Relaxed structures: amorphous Bi34Ti7Te59 oxide

A learned potential made each cell by melting and quenching, and DFT then relaxed it at 0 K.

A cell of the glass, with its volume free (Bi12O64Te21Ti2), relaxed in r2SCAN+rVV10:
99
Lattice="11.6957 0 0 0 11.6957 0 0 0 11.6957" pbc="T T T"
O 5.496 4.271 0.036
Bi 1.605 10.905 -0.001
O 4.05 6.577 0.065
Te 0.113 4.648 0.156
Ti 4.411 8.363 0.215
Te 8.824 0.041 0.401
O 8.215 1.853 0.483
Bi 5.12 0.513 0.671
O 6.193 8.409 0.666
O 8.744 9.224 0.751
Te 3.815 4.468 0.937
O 0.272 0.612 0.964
Te 6.916 6.029 1.193
O 8.144 4.65 1.322
O 4.008 2.584 1.494
O 3.018 11.69 1.558
O 3.772 8.82 1.871
O 11.327 4.8 1.966
O 1.404 9.759 2.086
O 8.166 11.413 2.124
O 11.165 7.863 2.155
Te 0.774 1.71 2.442
Te 7.724 9.198 2.371
O 7.958 7.178 2.459
Bi 8.694 2.919 2.625
O 5.19 11.004 2.618
Te 11.279 9.662 2.751
Te 3.392 10.364 2.901
O 10.721 1.929 2.952
O 6.455 2.241 2.97
O 4.816 4.508 3.121
O 1.829 6.416 3.353
Te 4.731 2.662 3.487
Bi 11.331 6.243 3.535
O 9.209 9.262 3.608
O 1.226 0.428 3.74
O 9.23 4.851 3.926
O 11.672 9.313 4.577
O 1.59 4.162 4.805
Te 7.898 5.758 4.834
Te 2.868 5.908 4.803
O 8.667 2.328 4.856
Te 7.905 0.495 5.084
O 3.192 7.916 5.181
O 5.119 0.214 5.464
O 9.691 11.618 5.481
O 5.229 3.053 5.616
O 8.92 7.108 5.581
Bi 9.662 9.484 5.859
O 7.47 10.237 5.887
O 2.873 1.736 6.024
Bi 1.16 0.345 6.056
Bi 5.351 9.869 6.07
O 0.016 2.327 6.279
O 2.8 10.286 6.345
O 1.748 6.16 6.354
O 8.044 4.732 6.486
O 10.914 4.787 6.46
Te 0.928 4.003 6.586
Te 2.018 8.557 6.565
Te 4.623 1.624 6.691
O 7.566 1.19 6.841
Bi 9.382 2.908 6.838
O 11.361 10.31 7.432
Te 6.086 5.392 7.774
O 3.286 8.155 7.941
Bi 9.594 6.287 8.076
O 5.475 10.374 8.125
O 1.596 0.711 8.372
O 7.384 6.581 8.472
O 6.466 3.712 8.574
O 3.575 2.789 8.69
O 8.911 10.708 8.805
Te 10.698 11.375 8.835
Bi 7.129 0.424 8.991
O 9.513 4.326 8.967
O 4.797 5.452 9.157
O 0.371 7.044 9.157
Te 3.899 9.751 9.349
O 8.787 1.84 9.485
Te 1.985 2.14 9.531
O 9.618 7.841 9.755
Bi 2.719 6.512 9.899
O 5.089 8.377 9.891
Ti 4.978 3.513 9.958
O 5.647 1.915 10.274
O 11.353 10.403 10.281
Te 8.658 3.431 10.539
Bi 7.515 8.522 10.521
O 2.697 8.583 10.646
O 2.728 1.04 10.837
Te 11.266 7.628 10.756
O 3.171 3.95 10.864
O 10.478 5.868 11.196
O 7.639 6.49 11.23
O 4.392 10.423 11.222
O 7.233 11.214 11.168
O 10.357 3.246 11.362
O 1.214 6.29 11.618

A cell of the glass, with its volume free (Bi12O66Te21Ti3), relaxed in r2SCAN+rVV10:
102
Lattice="11.763 0 0 0 11.763 0 0 0 11.763" pbc="T T T"
O 2.468 7.929 0.144
O 0.813 2.175 0.153
O 10.283 10.997 0.19
O 1.67 10.626 0.485
Te 6.872 4.9 0.892
O 8.371 3.832 0.984
O 7.455 8.888 1.033
O 11.445 6.445 1.241
Te 3.673 8.89 1.41
O 9.782 1.437 1.47
Bi 0.535 0.345 1.585
Te 1.371 6.043 1.966
O 4.672 7.4 1.984
Te 5.324 0.269 2.062
O 7.708 6.248 2.087
O 5.789 3.945 2.222
O 7.145 0.417 2.377
Te 10.049 9.077 2.361
O 5.249 10.214 2.49
O 2.479 0.188 2.745
O 11.307 10.403 2.748
O 1.867 7.652 2.779
Te 8.807 2.273 2.905
Bi 6.599 7.972 2.93
O 10.329 3.372 3.202
O 8.626 9.609 3.423
Te 4.423 4.608 3.516
O 0.556 5.31 3.489
Bi 9.902 5.426 3.631
O 2.551 2.852 3.711
O 4.815 0.926 3.779
O 10.86 8.084 3.798
O 5.623 6.037 4.057
O 9.381 0.945 4.194
Te 2.825 1.124 4.341
Bi 1.004 9.253 4.262
O 8.038 4.547 4.447
O 0.582 0.872 4.529
Bi 7.669 11.226 4.767
O 5.048 3.587 4.907
O 3.044 5.449 5.317
O 7.639 7.196 5.307
O 5.76 9.689 5.293
Bi 1.14 4.083 5.462
Te 6.874 5.456 5.583
O 10.483 4.982 5.73
O 1.254 7.666 5.766
O 11.364 9.994 5.799
Te 11.108 0.717 5.941
Te 3.188 7.309 5.864
O 2.994 9.878 6.087
O 8.253 9.644 6.226
Bi 9.932 8.423 6.363
O 11.294 2.576 6.457
O 5.359 7.171 6.549
Te 4.586 10.825 6.476
O 8.553 2.713 6.741
Ti 6.528 8.501 6.67
O 7.158 0.306 6.825
O 2.604 2.839 6.812
Te 9.864 3.967 7.249
O 0.734 0.363 7.26
Bi 4.345 4.151 7.29
O 5.646 2.461 7.392
O 8.353 5.381 7.364
O 0.856 4.945 7.519
O 2.932 6.867 7.678
O 5.342 9.678 7.793
Bi 1.111 10.022 7.805
Te 7.145 1.631 8.104
O 7.559 7.813 8.145
O 3.369 11.587 8.166
O 10.55 9.281 8.276
Te 0.741 6.53 8.471
Bi 1.908 1.96 8.699
O 5.852 5.444 8.763
Te 7.505 6.161 9.079
O 3.493 3.571 9.349
O 5.966 0.495 9.356
O 10.838 6.033 9.423
O 0.185 3.244 9.472
O 2.447 9.157 9.601
O 0.316 10.68 9.833
O 9.042 11.327 9.774
Te 4.336 11.415 9.824
Ti 10.28 9.978 9.945
O 1.76 6.113 9.98
Bi 3.715 7.134 10.135
O 3.428 1.106 10.536
O 9.975 1.841 10.565
O 6.515 7.282 10.608
O 8.896 8.67 10.56
O 11.396 8.532 11.017
Te 6.972 9.064 11.021
Ti 1.295 9.416 10.983
Te 11.232 3.196 11.164
O 5.835 3.268 11.183
Te 3.998 3.525 11.219
Bi 10.118 6.851 11.256
Te 8.959 0.519 11.544
O 4.048 5.397 11.493
O 4.812 9.122 11.639

A cell of the glass, with its volume free (Bi12O64Te21Ti2), relaxed in r2SCAN+rVV10:
99
Lattice="11.6967 0 0 0 11.6967 0 0 0 11.6967" pbc="T T T"
O 5.917 6.866 0.148
O 0.768 4.856 0.173
O 8.213 5.662 0.158
Bi 6.526 10.52 0.178
O 8.052 8.565 0.32
Bi 10.238 4.584 0.719
Te 3.692 7.315 0.814
O 8.719 11.168 0.763
Bi 2.589 3.746 0.942
O 6.093 3.852 0.955
O 4.263 1.765 1.321
Bi 10.024 9.27 1.264
O 6.987 1.186 1.356
O 1.822 7.618 1.378
O 10.019 1.725 1.628
O 4.553 10.087 1.598
Te 0.082 0.996 1.827
O 0.745 2.756 1.779
Bi 6.852 5.627 1.913
Te 5.784 2.42 2.175
Te 8.678 0.438 2.456
O 10.299 5.66 2.643
Te 3.522 11.23 2.636
O 10.339 11.024 2.681
O 7.406 10.469 2.818
O 8.18 4.052 2.954
O 11.665 8.57 3.016
O 4.747 5.259 3.067
Te 0.881 6.89 3.061
O 5.056 0.33 3.567
O 8.971 8.396 3.635
O 0.315 1.065 3.758
O 2.418 7.234 4.087
Te 9.43 4.816 4.177
O 3.308 10.174 4.178
O 2.916 1.422 4.364
O 10.619 3.376 4.368
Te 7.217 9.461 4.385
Te 1.397 2.521 4.579
Te 5.259 4.812 4.824
O 11.329 6.902 4.829
Te 10.421 8.622 4.875
O 7.086 6.478 5
O 3.664 3.904 5.413
Te 4.643 0.5 5.489
O 8.523 10.236 5.495
O 5.803 1.959 5.637
Bi 3.264 8.371 5.622
O 6.102 10.84 5.615
O 8.232 3.401 5.817
O 4.426 6.243 5.773
O 0.775 1.878 6.234
O 1.261 8.949 6.18
Bi 10.115 2.086 6.255
O 1.402 4.794 6.383
O 9.348 7.659 6.363
Te 7.597 6.85 6.744
Ti 3.068 5.12 6.787
Ti 7.052 2.708 6.968
O 6.592 8.407 6.983
O 7.953 1.122 7.242
Bi 0.451 6.629 7.231
O 10.531 4.002 7.271
O 6.073 4.537 7.294
Bi 1.066 10.784 7.252
O 2.619 6.922 7.374
Bi 7.346 10.792 7.534
O 10.891 10.06 7.885
O 5.162 11.492 7.946
O 10.608 1.353 8.405
O 5.678 2.392 8.458
O 3.552 4.352 8.451
O 8.108 3.465 8.632
Te 9.586 4.587 8.786
O 2.074 9.614 8.858
O 5.462 6.461 9.042
Bi 4.571 8.42 9.027
Te 5.341 4.506 9.053
O 1.885 0.435 9.219
O 0.522 5.327 9.165
O 11.552 7.8 9.174
Te 10.216 9.192 9.441
Te 4.933 0.919 9.472
Bi 0.923 2.512 9.496
O 9.197 11.005 9.667
Te 9.641 1.144 10.022
O 10.372 3.542 10.141
O 6.357 8.944 10.119
O 6.565 0.318 10.192
O 4.099 10.761 10.349
Te 2.214 10.67 10.417
Te 0.724 6.47 10.683
Te 7.434 7.24 10.787
O 11.376 1.155 10.871
O 3.392 8.276 10.9
O 2.437 2.579 10.959
O 11.166 9.711 11.006
O 10.646 6.547 11.401
O 3.396 5.682 11.667

A cell of the glass, with its volume free (Bi12O64Te20Ti3), relaxed in r2SCAN+rVV10:
99
Lattice="11.7027 0 0 0 11.7027 0 0 0 11.7027" pbc="T T T"
Bi 5.471 1.743 0.143
Te 0.914 8.053 0.141
O 6.759 10.052 0.057
Te 4.914 9.806 0.326
O 11.243 9.583 0.431
O 1.711 1.62 0.517
Bi 9.584 1.656 0.553
O 2.281 9.233 0.595
O 6.592 3.576 0.856
Bi 9.202 9.011 1.012
O 4.505 11.525 0.954
O 7.275 1.02 1.178
O 7.57 5.927 1.168
O 9.385 3.767 1.291
O 2.946 6.054 1.641
Te 2.314 2.891 1.784
O 4.183 2.549 1.855
Bi 1.454 11.289 1.917
Te 6.197 4.992 2.033
O 0.2 4.749 2.057
O 5.257 9.302 2.335
O 9.066 10.676 2.315
O 11.186 0.727 2.476
Te 10.171 5.112 2.527
O 10.261 7.976 2.603
Te 7.192 0.091 2.889
O 2.024 1.499 3.106
O 3.034 10.797 3.432
O 8.628 1.252 3.487
O 0.109 10.062 3.503
O 7.108 4.464 3.571
O 1.468 7.776 3.625
O 6.123 1.497 3.71
Bi 2.106 5.777 3.778
Te 10.404 11.371 3.804
Te 4.209 9.231 3.891
O 9.963 3.793 4.019
Ti 11.369 7.965 3.994
O 4.242 6.377 4.054
O 11.15 6.123 4.312
Bi 4.029 1.037 4.428
O 6.027 8.519 4.749
Bi 7.733 2.78 4.886
O 4.89 10.713 5.006
O 7.615 11.011 5.191
O -0.001 0.276 5.389
Te 5.39 6.147 5.554
Te 10.483 4.533 5.802
O 10.918 8.571 5.754
O 4.743 4.367 5.872
O 8.856 5.425 5.915
O 1.94 5.754 6.05
Bi 1.597 10.29 5.986
Te 6.597 9.752 6.093
O 2.361 0.609 6.15
Te 0.916 1.893 6.169
O 9.721 2.789 6.293
O 5.055 1.853 6.409
O 8.179 8.613 6.406
O 4.316 7.094 6.79
Te 10.034 9.886 6.869
O 2.475 2.932 7.058
Ti 4.117 3.401 7.35
O 7.424 2.195 7.588
O 3.172 10.17 7.573
O 0.158 10.286 7.574
O 6.7 5.841 7.673
Te 2.453 6.254 7.756
Bi 8.741 6.855 7.764
O 0.194 1.625 7.88
Te 5.95 1.109 7.995
O 10.13 4.782 8.353
O 1.103 5.011 8.448
O 3.779 4.978 8.391
O 9.854 8.913 8.463
Bi 9.48 2.178 8.551
O 9.001 11.61 8.575
O 4.893 2.399 8.892
Te 5.981 6.438 9.314
O 7.361 7.693 9.435
Te 2.945 9.796 9.388
Te 11.305 5.363 9.732
Te 7.729 10.723 9.846
Bi 11.258 10.554 9.901
O 1.8 11.222 9.882
O 6.856 0.712 10.019
Bi 1.273 2.097 10.021
O 0.666 8.522 10.041
O 4.557 10.606 10.04
O 6.725 5.027 10.284
O 11.52 3.67 10.487
O 11.165 1.09 10.582
O 8.601 2.876 10.682
O 2.283 6.676 10.726
O 9.494 5.646 10.846
O 9.093 10.859 11.136
Ti 8.233 4.557 11.431
O 2.763 3.882 11.465
Te 3.501 5.599 11.644

A cell of the glass, with its volume free (Bi12O64Te21Ti2), relaxed in r2SCAN+rVV10:
99
Lattice="11.7762 0 0 0 11.7762 0 0 0 11.7762" pbc="T T T"
Te 1.247 2.95 0.002
O 10.843 2.595 0.121
O 3.242 3.158 0.074
O 8.156 10.397 0.069
O 8.351 7.71 0.303
O 0.962 4.733 0.408
O 6.249 5.672 0.413
O 7.807 3.078 0.624
Te 4.545 1.809 0.661
O 6.207 0.21 0.937
O 3.386 0.369 0.939
Te 9.762 6.616 0.863
O 9.077 0.822 1.163
O 4.241 9.399 1.197
Bi 6.176 7.778 1.262
Te 9.752 2.572 1.667
Te 6.861 4.383 1.671
O 1.715 7.059 1.684
O 1.377 2.343 1.791
O 8.375 5.379 2.142
Te 2.977 5.715 2.054
O 10.097 7.605 2.44
Te 11.343 10.037 2.446
O 1.02 11.25 2.547
O 4.435 6.771 2.65
O 10.888 1.537 2.916
Bi 3.354 10.868 2.902
O 6.718 10.018 3.096
Te 7.073 0.102 3.245
Ti 0.984 1.529 3.414
O 5.215 0.542 3.549
O 7.713 2.573 3.575
O 6.809 7.419 3.738
O 10.019 10.761 3.662
O 0.337 8.932 3.777
O 2.738 0.955 3.935
O 2.222 5.64 3.906
O 3.872 3.378 4.135
Bi 11.415 6.856 4.088
O 1.031 3.121 4.431
O 6.331 4.84 4.355
Bi 7.671 9.018 4.828
Bi 5.25 6.674 4.896
O 0.256 0.433 5.026
Ti 4.314 1.57 5.004
O 7.674 11.619 5.03
Te 10.11 0.402 5.072
Te 7.349 3.506 5.148
Te 2.487 4.099 5.155
O 2.976 9.989 5.169
O 9.794 7.507 5.289
O 5.913 2.472 5.77
O 5.703 8.867 5.817
O 0.72 7.455 6.033
Bi 1.035 9.962 6.154
O 4.673 0.337 6.256
O 2.999 2.303 6.307
O 10.066 10.944 6.457
O 6.488 6.342 6.817
Bi 4.256 10.1 6.891
O 0.79 4.89 7.128
Bi 10.226 7.913 7.33
Te 1.936 6.834 7.402
O 2.41 8.72 7.532
O 2.059 11.509 7.456
Te 1.581 1.574 7.584
O 8.422 1.478 7.675
Te 7.897 11.414 7.733
O 9.961 5.792 7.834
O 8.139 8.404 7.814
O 10.8 3.099 7.963
Te 6.406 7.538 8.276
Te 7.75 4.558 8.429
Bi 5.055 1.789 8.511
Te 11.41 4.815 8.601
O 0.568 6.98 8.702
O 11.67 9.76 8.693
O 6.301 11.717 8.766
O 2.757 1.857 8.999
O 6.167 3.69 8.966
O 4.629 6.548 8.952
O 0.092 0.798 9.112
O 8.983 11.208 9.255
Bi 9.815 1.875 9.423
O 7.376 6.232 9.354
O 2.426 5.235 9.632
O 8.859 3.941 9.793
Te 0.692 10.907 9.893
Te 4.197 5.25 10.26
Bi 9.501 9.3 10.519
O 5.113 1.493 10.682
O 2.561 8.896 10.768
O 5.601 8.485 10.898
Te 4.212 9.743 11.136
Bi 1.441 6.956 11.178
O 11.072 10.735 11.171
Te 7.692 0.419 11.596
O 10.935 7.824 11.612
O 3.619 6.387 11.712

A cell of the glass, with its volume free (Bi12O66Te21Ti3), relaxed in r2SCAN+rVV10:
102
Lattice="11.8056 0 0 0 11.8056 0 0 0 11.8056" pbc="T T T"
O 5.002 3.996 0.257
Te 8.473 5.41 0.284
O 2.554 8.881 0.393
Ti 9.434 8.986 0.363
O 2.583 2.346 0.511
Te 10.085 0.889 0.61
O 9.252 7.158 0.599
Te 3.835 5.36 0.736
O 0.62 6.274 0.714
Bi 3.812 10.698 0.754
O 0.012 0.526 1.222
Bi 6.143 2.368 1.313
O 7.314 0.151 1.433
O 11.076 8.867 1.467
O 8.457 9.498 1.875
O 11.291 3.484 2.049
O 5.534 6.079 2.106
Te 11.637 7.17 2.23
O 2.33 11.506 2.157
Te 2.53 1.72 2.265
Te 6.142 8.267 2.255
O 4.406 1.343 2.444
O 4.348 8.644 2.519
O 9.746 11.754 2.604
O 3.206 3.796 3.021
Te 8.015 11.029 2.956
Bi 0.115 11.175 3.146
O 6.394 9.999 3.291
O 9.028 2.512 3.376
O 7.022 4.246 3.644
Te 10.772 3.056 3.765
Bi 2.473 8.045 3.787
O 6.783 7.324 3.866
O 7.229 0.637 4.038
O 11.683 1.427 4.042
Te 5.749 5.626 4.025
O 1.468 5.646 4.27
Ti 7.449 2.581 4.574
O 8.81 10.302 4.55
Bi 4.938 0.256 4.678
Te 2.283 3.985 4.654
O 2.086 9.891 4.772
O 2.966 1.266 5.014
O 4.218 7.403 5.125
O 5.693 2.213 5.271
O 0.71 7.795 5.336
O 3.768 4.482 5.649
O 11.473 11.055 5.575
O 9.163 7.357 5.807
Te 8.643 5.507 5.915
O 8.171 3.107 6.032
O 6.75 5.732 6.039
Te 0.047 6.216 6.092
Te 9.889 0.072 6.156
Bi 7.907 9.078 6.272
O 5.842 11.155 6.571
Bi 1.151 9.586 6.736
Te 2.18 1.315 6.784
O 1.44 5.223 6.934
Te 4.252 7.065 6.957
Bi 5.08 3.398 7.165
O 9.336 10.446 7.232
O 2.492 11.33 7.193
O 2.869 8.209 7.43
O 5.648 8.226 7.394
O 10.736 1.136 7.548
O 3.908 1.639 7.503
O 9.152 5.258 7.704
O 11.54 7.213 7.687
Te 4.961 10.506 8.11
O 3.183 3.905 8.535
O 8.415 7.934 8.474
O 6.721 9.918 8.847
O 1.46 1.537 8.97
Te 2.08 5.329 8.967
O 6.199 2.945 9.142
Ti 11.59 1.018 9.19
Bi 10.095 6.628 9.213
O 5.266 0.174 9.276
O 11.655 11.011 9.324
O 0.377 4.688 9.502
Te 7.977 2.955 9.636
Te 6.925 8.055 9.636
O 1.54 9.01 9.697
O 8.221 1.092 9.865
Bi 3.568 1.628 10.294
O 7.814 6.004 10.425
O 4.592 9.336 10.458
Te 3.197 8.093 10.596
O 10.722 8.718 10.596
O 10.947 1.7 10.766
Te 0.357 9.959 10.821
Bi 6.892 11.486 10.77
O 2.556 4.974 11.011
O 7.818 8.957 11.035
O 2.76 11.581 10.973
O 10.046 4.793 11.264
O 7.718 3.293 11.496
O 5.399 1.13 11.618
O 4.586 6.826 11.585
O 9.8 10.97 11.673
Bi 0.357 4.216 11.754
